Relaxed surfaces of O9K6S2 (Fm-3m)

Miller indices refer to the conventional cell with roughly a = 10.8 Å. A slab's termination, or an adsorbate's site, needn't be the most stable one. Unless it was free, the lattice is the bulk crystal's, which may come from another functional.

A (111) slab (12 K, 18 O and 4 S atoms), relaxed in r2SCAN:
34
Lattice="7.601 0 0 -3.8005 6.5827 0 0 0 25.8602" pbc="T T F"
O 1.217 0.703 7.902
O 6.384 0.703 7.902
O 3.801 5.177 7.902
S 0 0 8.379
K -1.88 3.303 8.356
K 1.88 3.303 8.356
K 0 6.56 8.356
O 0 4.388 9.706
O 0 0 9.875
O 3.801 2.194 9.933
K 0 2.305 11.276
K -1.804 5.43 11.276
K 1.804 5.43 11.276
S 3.801 2.194 11.421
O 2.587 1.493 11.912
O 5.014 1.493 11.912
O 3.801 3.596 11.912
O 0 2.987 13.948
O -1.214 5.089 13.948
O 1.214 5.089 13.948
S 0 4.388 14.439
K 1.996 1.152 14.584
K 5.605 1.152 14.584
K 3.801 4.278 14.584
O 0 4.388 15.927
O 0 0 15.985
O 3.801 2.194 16.154
S 0 0 17.482
K 3.801 0.023 17.505
K 1.92 3.28 17.505
K 5.681 3.28 17.505
O 0 1.406 17.958
O -2.583 5.88 17.958
O 2.583 5.88 17.958

A (110) slab (18 K, 27 O and 6 S atoms), relaxed in r2SCAN:
51
Lattice="7.601 0 0 0 10.7495 0 0 0 26.7882" pbc="T T F"
K 1.998 0 7.967
K 5.603 0 7.967
O 3.801 1.827 8.383
O 3.801 8.922 8.383
O 0 0 9.464
K 0 2.634 9.686
S 3.801 2.588 9.665
O 2.578 3.416 9.746
O 5.023 3.416 9.746
O 2.578 7.334 9.746
O 5.023 7.334 9.746
K 0 8.116 9.686
S 3.801 8.161 9.665
O 3.801 1.617 10.802
O 3.801 9.133 10.802
K 1.766 0 11.448
K 5.835 0 11.448
K 2.024 5.375 11.529
K 5.577 5.375 11.529
O 0 3.559 12.182
O 0 7.191 12.182
O 1.21 1.84 13.394
O 6.391 1.84 13.394
S 0 2.705 13.394
K 3.801 2.816 13.394
O 3.801 5.375 13.394
K 3.801 7.933 13.394
S 0 8.044 13.394
O 1.21 8.91 13.394
O 6.391 8.91 13.394
O 0 3.559 14.606
O 0 7.191 14.606
K 1.766 0 15.34
K 5.835 0 15.34
K 2.024 5.375 15.26
K 5.577 5.375 15.26
O 3.801 1.617 15.987
O 3.801 9.133 15.987
O 2.578 3.416 17.042
O 5.023 3.416 17.042
O 2.578 7.334 17.042
O 5.023 7.334 17.042
K 0 2.634 17.102
S 3.801 2.588 17.123
K 0 8.116 17.102
S 3.801 8.161 17.123
O 0 0 17.324
O 3.801 1.827 18.406
O 3.801 8.922 18.406
K 1.998 0 18.822
K 5.603 0 18.822
